Crystal record: MgSn2P2 (R-3m)

This crystal was built from MgSn2As2 (R-3m; itself a constructed crystal) by replacing As by P.

Method
We optimised the atoms and lattice with plane-wave r2SCAN in our DFT code, keeping the symmetry. For comparison we relaxed it with the hybrid HSE06 (our DFT code), PBEsol (our DFT code) and the machine-learned potential PET-MAD-S 1.6.

Computing times, on virtual CPUs of a shared AMD EPYC server
Method | k-points | One run
r2SCAN (our DFT code) | 10×10×10 | 54 s on 1 CPU
PBEsol (our DFT code) | 10×10×10 | 27 s on 1 CPU
r2SCAN+D3(BJ) (VASP) | 10×10×10 | not given
OFR2 (VASP) | 10×10×10 | not given
HSE06 (our DFT code) | 8×8×8 | 28 s on 6 CPUs
PET-MAD-S 1.6 | n/a | under 1 s on 1 CPU
One run is the wall time to compute the 5-atom cell from scratch, at fixed geometry with those k-points, plus any analysis of its bands, orbitals and charges, which differs between methods.

The formation energy's elemental references include orthorhombic P. HSE06 tends to make a metal's bands too wide and its moments too large, so a GGA is often nearer to measurement. The density of states is a broadened average over interpolated bands, and can be 20% or more from the value at the Fermi level itself.

Structure
{"space_group": "R-3m (No. 166, hexagonal axes)", "abc_angstrom": [3.935, 3.935, 25.008], "angles": [90, 90, 120], "sites": [["Mg", "3a", 0, 0, 0], ["P", "6c", 0, 0, 0.3964], ["Sn", "6c", 0, 0, 0.2141]]}

Properties
Property | r2SCAN | HSE06 | PBEsol | PET-MAD-S 1.6
Formation energy (eV/atom) | −0.251 | −0.222 | −0.260 | −0.265
Volume per atom (Å³) | 22.35 | 22.26 | 21.83 | 22.56
Bulk modulus (GPa) | 54 | n/a | 59 | 43
Density of states at E_F (states/eV per atom) | 0.25 | 0.25 | 0.27 | n/a
Shear modulus (GPa) | 32 | n/a | 31 | 29
Debye temperature from elasticity (K) | 303 | n/a | 298 | 289
Highest phonon at Γ (cm⁻¹) | n/a | 286 | 274 | 288

It has no band gap in r2SCAN. It has none in HSE06 either.

Stability
At 0 K, PBEsol finds no imaginary vibration at the zone centre.